Relaxed surfaces of LaSrPd2As2O2 (P4mm)

Miller indices refer to the conventional cell with roughly a = 4.2 Å, c = 8.6 Å. A slab's termination, or an adsorbate's site, needn't be the most stable one. Unless it was free, the lattice is the bulk crystal's, which may come from another functional.

A (001) slab (2 As, 1 La, 2 O, 2 Pd and 1 Sr atoms), relaxed in RPBE with the first 2 atoms held:
8
Lattice="4.3557 0 0 0 4.3557 0 0 0 22.3307" pbc="T T F"
As 0 0 10.312
Sr 2.178 2.178 12.391
As 2.178 2.178 7.862
Pd 2.178 0 9.096
Pd 0 2.178 9.096
O 2.178 0 13.698
O 0 2.178 13.698
La 0 0 14.485

A (001) slab (2 As, 1 La, 2 O, 2 Pd and 1 Sr atoms), relaxed in RPBE with the first 4 atoms held:
8
Lattice="4.3557 0 0 0 4.3557 0 0 0 22.3307" pbc="T T F"
As 2.178 2.178 6.612
Pd 2.178 0 7.846
Pd 0 2.178 7.846
As 0 0 9.062
Sr 2.178 2.178 10.869
O 2.178 0 12.211
O 0 2.178 12.211
La 0 0 12.969

A (001) slab with CO added as an adsorbate (4 As, 1 C, 2 La, 5 O, 4 Pd and 2 Sr atoms), relaxed in RPBE with the first 8 atoms held:
18
Lattice="4.3557 4.3557 0 -4.3557 4.3557 0 0 0 22.3307" pbc="T T F"
As -2.178 2.178 6.612
As 2.178 2.178 6.612
Pd 0 2.178 7.846
Pd -2.178 4.356 7.846
Pd 2.178 4.356 7.846
Pd 0 6.534 7.846
As 0 0 9.062
As 0 4.356 9.062
Sr -2.176 2.18 10.894
Sr 2.178 2.178 10.894
O 0.001 2.187 12.223
O -2.169 4.357 12.223
O 2.17 4.357 12.219
O 0.001 6.526 12.219
La 0 0 13.001
La 0.002 4.357 12.985
C 4.295 4.295 15.957
O 4.268 4.268 17.117
